Relaxed structures: I41/amd Zr9S2(001) on Fm-3m TiC(100)

1 cell of Zr9S2(001) on 10 of TiC(100), with [010] along [01-2]; the film is strained by −1.1% and −1.1% in the plane and +1.0% along its normal. The learned potential PET-MAD placed the film on the substrate, for up to three pairs of terminations. DFT then relaxed up to 6 Å on each side of the interface, with the rest of the substrate held and the rest of the film rigid, and the same atoms of each slab alone.

The interface (60 C, 12 S, 60 Ti and 54 Zr atoms), relaxed in r2SCAN+rVV10:
186
Lattice="3.0589 9.1767 0 -9.1767 3.0589 0 0 0 40.32" pbc="T T F"
C -0.001 0 7.238
C -6.119 3.059 7.238
C -3.06 3.059 7.238
C -0.001 3.059 7.238
C -6.119 6.118 7.238
C -3.06 6.118 7.238
C -0.001 6.118 7.238
C -6.119 9.177 7.238
C -3.06 9.177 7.238
C -0.001 9.177 7.238
Ti -4.59 1.53 7.339
Ti -1.531 1.53 7.339
Ti -7.649 4.589 7.339
Ti -4.59 4.589 7.339
Ti -1.531 4.589 7.339
Ti 1.528 4.589 7.339
Ti -4.59 7.648 7.339
Ti -1.531 7.648 7.339
Ti 1.528 7.648 7.339
Ti -4.59 10.707 7.339
Ti -0.001 0.002 9.428
C -1.531 1.529 9.411
Ti -6.119 3.061 9.428
Ti -3.06 3.061 9.428
Ti -0.001 3.061 9.428
C -7.649 4.588 9.411
C -4.59 4.588 9.411
C -1.531 4.588 9.411
C 1.528 4.588 9.411
Ti -6.119 6.12 9.428
Ti -3.06 6.12 9.428
Ti -0.001 6.12 9.428
C -4.59 7.647 9.411
C -1.531 7.647 9.411
C 1.528 7.647 9.411
Ti -6.119 9.178 9.428
Ti -3.06 9.178 9.428
Ti -0.001 9.178 9.428
C -4.59 10.706 9.411
C -1.531 10.706 9.411
C 0 -0.001 11.564
Ti -4.589 1.532 11.572
Ti -1.531 1.532 11.572
C -6.118 3.058 11.564
C -3.059 3.058 11.564
C 0 3.058 11.564
Ti -7.648 4.591 11.572
Ti -4.589 4.591 11.572
Ti -1.531 4.591 11.572
Ti 1.528 4.591 11.572
C -6.118 6.117 11.564
C -3.059 6.117 11.564
C 0 6.117 11.564
Ti -4.589 7.649 11.572
Ti -1.531 7.649 11.572
Ti 1.528 7.649 11.572
C -6.118 9.176 11.564
C -3.059 9.176 11.564
C 0 9.176 11.564
Ti -4.589 10.708 11.572
C -4.587 1.534 13.744
C -1.532 1.535 13.743
Ti -6.108 3.047 13.706
Ti -3.058 3.057 13.727
Ti -0.016 3.068 13.711
C -7.648 4.59 13.749
C -1.532 4.586 13.746
C 1.526 4.586 13.748
Ti -6.113 6.128 13.704
Ti -3.059 6.121 13.715
Ti -0.003 6.118 13.722
C -4.594 7.647 13.736
C -1.529 7.648 13.733
C 1.529 7.646 13.738
Ti -6.12 9.176 13.718
Ti -3.058 9.181 13.719
Ti 0.001 9.181 13.724
Ti 3.049 9.168 13.709
C -4.586 10.707 13.734
C -4.589 4.59 13.751
Ti -7.648 4.591 15.761
Ti -4.6 7.651 15.848
Ti -1.523 7.655 15.849
Ti -4.572 1.54 15.873
Ti -1.516 1.53 15.874
C -9.166 3.065 15.891
C -6.118 3.081 15.92
C -3.064 3.069 15.943
C 0 3.051 15.934
Ti -4.598 4.589 15.851
Ti -1.551 4.589 15.871
Ti 1.515 4.567 15.861
C -6.133 6.103 15.936
C -3.074 6.12 15.892
C -0.004 6.102 15.919
Ti 1.525 7.636 15.856
C -6.123 9.167 15.903
C -3.058 9.189 15.906
C 0.012 9.185 15.915
Ti -4.581 10.718 15.856
Ti -3.082 6.17 17.924
Ti -6.108 9.159 17.936
Ti -3.052 9.203 17.947
Ti -6.125 12.2 17.944
Ti -6.065 3.022 17.982
Ti -3.057 3.045 18.036
Ti -0.073 3.096 18.004
Ti -6.105 6.143 18.017
Ti -0.03 6.094 17.976
C -1.526 7.656 18.031
Ti 0.023 9.185 17.965
C -4.562 1.535 18.148
C 1.545 7.627 18.081
C -4.609 7.656 18.102
C -4.57 10.741 18.098
C -1.489 1.522 18.162
C 1.498 4.545 18.244
C -1.569 4.587 18.165
C -4.601 4.61 18.368
C -7.687 4.534 19.165
Zr -1.431 7.743 20.21
Zr -0.687 1.257 20.341
Zr 1.79 7.304 20.266
Zr -4.534 11.11 20.312
Zr -2.532 5.008 20.374
Zr -4.663 7.75 20.364
Zr -4.599 1.593 20.514
Zr -5.758 4.506 20.495
Zr -7.77 6.971 20.506
Zr -2.202 2.89 22.166
Zr -0.278 5.956 22.413
S -6.028 11.765 22.535
Zr 0.569 8.723 22.573
Zr -2.662 8.15 22.77
Zr -6.236 9.198 22.821
S -2.778 5.396 23.059
S -7.786 7.136 23.1
S -1.192 10.533 23.076
Zr -5.264 6.364 23.164
Zr -3.722 11.007 23.471
Zr -7.982 4.71 23.853
Zr -4.386 3.674 24.207
Zr -1.939 1.327 24.702
Zr -1 4.048 24.669
Zr 0.073 7.244 25.279
Zr -2.777 6.371 25.475
Zr -7.365 7.899 25.475
Zr -1.665 9.648 25.474
Zr -6.255 11.175 25.475
Zr -4.516 8.775 25.67
Zr -6.492 2.831 26.475
Zr -5.603 5.537 26.477
Zr 0.121 2.129 26.807
Zr -3.035 3.179 26.807
Zr -0.609 5.229 27.552
Zr 0.755 9.26 27.553
S -3.254 5.584 27.896
S -7.447 6.975 27.898
S -1.587 10.571 27.897
S -5.779 11.96 27.897
Zr 2.086 6.561 28.24
Zr -1.945 7.927 28.24
Zr -5.043 7.199 28.983
Zr -3.99 10.348 28.983
Zr -4.717 3.743 29.359
Zr -7.377 4.63 29.356
Zr -1.454 2.654 30.374
Zr 1.045 4.418 30.365
Zr -2.404 5.564 30.364
Zr 0.07 7.245 30.436
Zr 2.549 8.92 30.364
Zr -0.897 10.076 30.361
Zr -3.211 8.338 31.258
Zr -5.821 9.209 31.269
Zr -6.626 2.435 31.644
Zr -5.463 5.938 31.647
Zr -3.754 3.422 32.276
Zr -8.337 4.95 32.278
Zr -2.056 0.85 32.888
Zr -0.851 4.471 32.892
S -3.104 5.863 32.947
S -7.391 7.292 32.947
S -1.639 10.256 32.945
S -5.927 11.683 32.946
Zr 1.364 6.812 33.154
Zr -1.229 7.678 33.155

The strained slab of I41/amd Zr9S2(001) alone (12 S and 54 Zr atoms), relaxed in r2SCAN+rVV10:
66
Lattice="3.0589 9.1767 0 -9.1767 3.0589 0 0 0 26.88" pbc="T T F"
Zr 1.719 6.691 6.772
Zr -1.606 7.8 6.772
Zr -4.531 8.776 7.486
Zr -3.639 5.893 7.586
Zr -6.977 7.007 7.586
Zr -2.083 10.543 7.584
Zr -5.431 11.658 7.583
Zr -6.064 4.186 8.375
Zr -0.185 2.229 8.701
Zr -2.761 3.088 8.701
Zr -0.468 5.675 8.712
Zr 0.58 8.817 8.711
Zr -2.453 8.083 9.67
Zr -6.611 9.468 9.67
S 1.328 4.059 10.008
S -2.876 5.461 10.008
S 2.989 9.031 10.008
S -1.214 10.435 10.008
Zr -5.214 6.736 10.322
Zr -3.849 10.817 10.319
Zr -4.451 3.651 11.103
Zr -7.672 4.724 11.103
Zr -1.926 1.287 11.411
Zr -1.02 4.03 11.411
Zr 0.057 7.246 12.25
Zr -2.793 6.374 12.446
Zr -7.381 7.902 12.445
Zr -1.681 9.651 12.444
Zr -6.271 11.177 12.445
Zr -4.532 8.778 12.641
Zr -6.508 2.833 13.446
Zr -5.619 5.54 13.448
Zr 0.105 2.132 13.777
Zr -3.051 3.182 13.777
Zr -0.625 5.232 14.522
Zr 0.739 9.263 14.524
S -3.27 5.587 14.867
S -7.463 6.978 14.868
S -1.602 10.573 14.868
S -5.795 11.962 14.868
Zr 2.07 6.563 15.211
Zr -1.961 7.929 15.211
Zr -5.059 7.201 15.953
Zr -4.006 10.351 15.954
Zr -4.733 3.746 16.33
Zr -7.393 4.633 16.327
Zr -1.47 2.656 17.345
Zr 1.029 4.42 17.335
Zr -2.42 5.567 17.334
Zr 2.533 8.922 17.335
Zr -0.913 10.079 17.332
Zr 0.054 7.248 17.407
Zr -3.227 8.34 18.229
Zr -5.837 9.212 18.24
Zr -6.642 2.437 18.615
Zr -5.479 5.941 18.618
Zr -3.77 3.425 19.247
Zr -8.353 4.953 19.249
Zr -2.072 0.852 19.858
Zr -0.867 4.473 19.862
S -3.12 5.866 19.918
S -7.407 7.294 19.918
S -1.655 10.259 19.916
S -5.942 11.686 19.917
Zr 1.348 6.815 20.125
Zr -1.245 7.68 20.126

The interface (60 C, 12 S, 60 Ti and 54 Zr atoms), relaxed in r2SCAN+rVV10:
186
Lattice="3.0589 9.1767 0 -9.1767 3.0589 0 0 0 40.32" pbc="T T F"
C -0.001 0 6.892
C -6.119 3.059 6.892
C -3.06 3.059 6.892
C -0.001 3.059 6.892
C -6.119 6.118 6.892
C -3.06 6.118 6.892
C -0.001 6.118 6.892
C -6.119 9.177 6.892
C -3.06 9.177 6.892
C -0.001 9.177 6.892
Ti -4.59 1.53 6.992
Ti -1.531 1.53 6.992
Ti -7.649 4.589 6.992
Ti -4.59 4.589 6.992
Ti -1.531 4.589 6.992
Ti 1.528 4.589 6.992
Ti -4.59 7.648 6.992
Ti -1.531 7.648 6.992
Ti 1.528 7.648 6.992
Ti -4.59 10.707 6.992
Ti -0.001 0.002 9.082
C -1.531 1.529 9.065
Ti -6.119 3.061 9.082
Ti -3.06 3.061 9.082
Ti -0.001 3.061 9.082
C -7.649 4.588 9.065
C -4.59 4.588 9.065
C -1.531 4.588 9.065
C 1.528 4.588 9.065
Ti -6.119 6.12 9.082
Ti -3.06 6.12 9.082
Ti -0.001 6.12 9.082
C -4.59 7.647 9.065
C -1.531 7.647 9.065
C 1.528 7.647 9.065
Ti -6.119 9.178 9.082
Ti -3.06 9.178 9.082
Ti -0.001 9.178 9.082
C -4.59 10.706 9.065
C -1.531 10.706 9.065
C 0 -0.001 11.218
Ti -4.589 1.532 11.226
Ti -1.531 1.532 11.226
C -6.118 3.058 11.218
C -3.059 3.058 11.218
C 0 3.058 11.218
Ti -7.648 4.591 11.226
Ti -4.589 4.591 11.226
Ti -1.531 4.591 11.226
Ti 1.528 4.591 11.226
C -6.118 6.117 11.218
C -3.059 6.117 11.218
C 0 6.117 11.218
Ti -4.589 7.649 11.226
Ti -1.531 7.649 11.226
Ti 1.528 7.649 11.226
C -6.118 9.176 11.218
C -3.059 9.176 11.218
C 0 9.176 11.218
Ti -4.589 10.708 11.226
C -1.536 1.533 13.391
Ti -6.117 3.055 13.382
Ti -3.064 3.059 13.374
Ti -0.001 3.064 13.366
C -7.647 4.585 13.384
C -4.588 4.587 13.393
C -1.531 4.592 13.393
C 1.528 4.594 13.383
Ti -6.118 6.114 13.366
Ti -3.055 6.119 13.374
Ti -0.002 6.123 13.382
C -4.583 7.646 13.391
C -1.528 7.65 13.405
C 1.524 7.65 13.391
Ti -6.117 9.179 13.375
Ti -3.052 9.18 13.381
Ti -0.008 9.175 13.382
Ti 3.057 9.176 13.375
C -4.584 10.706 13.391
C -1.532 10.706 13.405
Ti -1.542 1.528 15.5
C 0 3.067 15.524
Ti -7.645 4.575 15.503
Ti -4.591 4.569 15.516
Ti -1.528 4.61 15.516
Ti 1.526 4.603 15.503
C -6.119 6.111 15.524
Ti 1.516 7.645 15.52
Ti -4.577 7.651 15.5
Ti -1.526 7.653 15.546
C -6.114 9.183 15.535
C 3.055 9.172 15.536
Ti -4.575 10.71 15.521
Ti -1.534 10.703 15.547
C -6.113 3.055 15.588
C -3.069 3.065 15.56
C -3.05 6.114 15.56
C -0.006 6.123 15.588
C -3.043 9.179 15.593
C -0.017 9.176 15.593
Ti -0.004 3.064 17.538
Ti -6.115 6.114 17.538
Ti -3.049 3.063 17.615
Ti -3.07 6.115 17.614
Ti 3.024 9.148 17.578
Ti -6.083 9.209 17.577
C -1.519 1.544 17.704
Ti -6.146 3.042 17.716
C -7.684 4.56 17.733
Ti 0.028 6.136 17.715
C -4.601 7.634 17.706
C -7.612 7.678 17.732
C 1.537 7.669 17.714
Ti -3.077 9.181 17.683
Ti 0.018 9.175 17.683
C -4.596 10.687 17.714
C -4.605 4.62 17.824
C -1.513 4.559 17.824
C -4.562 1.547 17.91
C -1.556 7.632 17.91
Zr -8.082 4.775 19.913
Zr -7.203 7.47 19.909
Zr -1.429 4.014 20.057
Zr -4.685 5.164 20.057
Zr -4.003 1.938 20.216
Zr -2.11 7.242 20.212
S -6.373 2.934 20.478
S 0.257 6.244 20.479
S -1.422 1.325 20.633
S -4.687 7.852 20.636
Zr 0.241 8.582 21.677
Zr -3.295 9.774 21.677
Zr -8.718 2.906 22.068
Zr -6.573 9.328 22.072
Zr -5.847 3.679 22.908
Zr -3.059 4.577 22.881
Zr -0.271 5.503 22.909
Zr -7.643 6.122 22.869
Zr -1.378 2.223 22.971
Zr -4.728 6.954 22.973
Zr -1.956 7.862 23.965
Zr -1.096 10.498 23.964
Zr 1.476 8.18 24.285
Zr -4.53 10.177 24.286
Zr -8.326 4.105 25.033
Zr -6.962 8.136 25.035
S -1.794 1.401 25.378
S -5.987 2.792 25.379
S -0.127 6.387 25.379
S -4.319 7.776 25.379
Zr -0.485 3.744 25.722
Zr -5.631 5.436 25.722
Zr -3.581 3.012 26.469
Zr -2.532 6.167 26.468
Zr -0.172 8.734 26.801
Zr -2.88 9.624 26.8
Zr -6.114 10.709 27.606
Zr -0.87 1.323 27.8
Zr -6.774 3.269 27.801
Zr 0.661 5.911 27.801
Zr -5.241 7.858 27.802
Zr -7.645 6.121 27.999
Zr -1.669 4.128 28.861
Zr -4.445 5.048 28.863
Zr -4.054 1.601 29.147
Zr -2.059 7.577 29.14
Zr 1.024 8.327 29.949
Zr -4.08 10.023 29.951
S -1.649 1.822 30.241
S -5.846 3.218 30.242
S -0.266 5.958 30.24
S -4.462 7.353 30.244
Zr -8.443 3.719 30.526
Zr -6.843 8.511 30.529
Zr -3.482 3.308 31.569
Zr -0.065 3.59 31.596
Zr -6.053 5.587 31.606
Zr -2.626 5.867 31.568
Zr -1.521 9.169 31.875
Zr -1.785 0.891 32.642
Zr -6.296 2.393 32.636
Zr 0.182 6.786 32.64
Zr -4.335 8.28 32.644
Zr -6.115 10.706 32.578
Zr -8.218 4.422 33.491
Zr -7.084 7.813 33.493

The strained slab of I41/amd Zr9S2(001) alone (12 S and 54 Zr atoms), relaxed in r2SCAN+rVV10:
66
Lattice="3.0589 9.1767 0 -9.1767 3.0589 0 0 0 26.88" pbc="T T F"
Zr -8.081 4.815 6.64
Zr -7.209 7.427 6.641
S -1.455 1.348 7.006
S -6.285 2.958 7.006
Zr -1.296 4.005 7.034
Zr -4.817 5.178 7.034
S 0.172 6.225 7.006
S -4.658 7.835 7.006
Zr -3.829 2.275 7.609
Zr -2.284 6.908 7.609
Zr 0.231 8.594 8.282
Zr -3.285 9.765 8.282
Zr -6.562 9.366 8.637
Zr -5.669 12.053 8.636
Zr -7.645 6.121 9.398
Zr -3.057 4.591 9.544
Zr -1.325 2.099 9.567
Zr -5.942 3.635 9.568
Zr -0.172 5.548 9.568
Zr -4.789 7.084 9.568
Zr -1.972 7.843 10.577
Zr -1.083 10.516 10.577
Zr 1.487 8.177 10.912
Zr -4.541 10.182 10.912
Zr -8.326 4.106 11.669
Zr -6.963 8.137 11.671
S -1.794 1.402 12.014
S -5.988 2.793 12.015
S -0.127 6.389 12.014
S -4.319 7.778 12.014
Zr -0.486 3.745 12.357
Zr -5.631 5.438 12.357
Zr -3.582 3.014 13.104
Zr -2.532 6.168 13.104
Zr -0.172 8.735 13.436
Zr -2.881 9.626 13.436
Zr -6.115 10.71 14.241
Zr -0.871 1.324 14.436
Zr -6.774 3.271 14.436
Zr 0.661 5.912 14.436
Zr -5.242 7.859 14.438
Zr -7.646 6.123 14.634
Zr -1.67 4.13 15.497
Zr -4.445 5.05 15.499
Zr -4.055 1.603 15.782
Zr -2.06 7.579 15.776
Zr 1.023 8.329 16.585
Zr -4.08 10.025 16.587
S -1.65 1.823 16.877
S -5.846 3.219 16.877
S -0.266 5.96 16.876
S -4.462 7.355 16.88
Zr -8.444 3.72 17.162
Zr -6.843 8.512 17.165
Zr -3.483 3.309 18.204
Zr -0.066 3.591 18.232
Zr -6.053 5.588 18.242
Zr -2.626 5.869 18.204
Zr -1.522 9.171 18.51
Zr -6.115 10.707 19.213
Zr -1.785 0.893 19.277
Zr -6.296 2.394 19.272
Zr 0.182 6.787 19.276
Zr -4.335 8.282 19.28
Zr -8.219 4.424 20.127
Zr -7.085 7.814 20.128
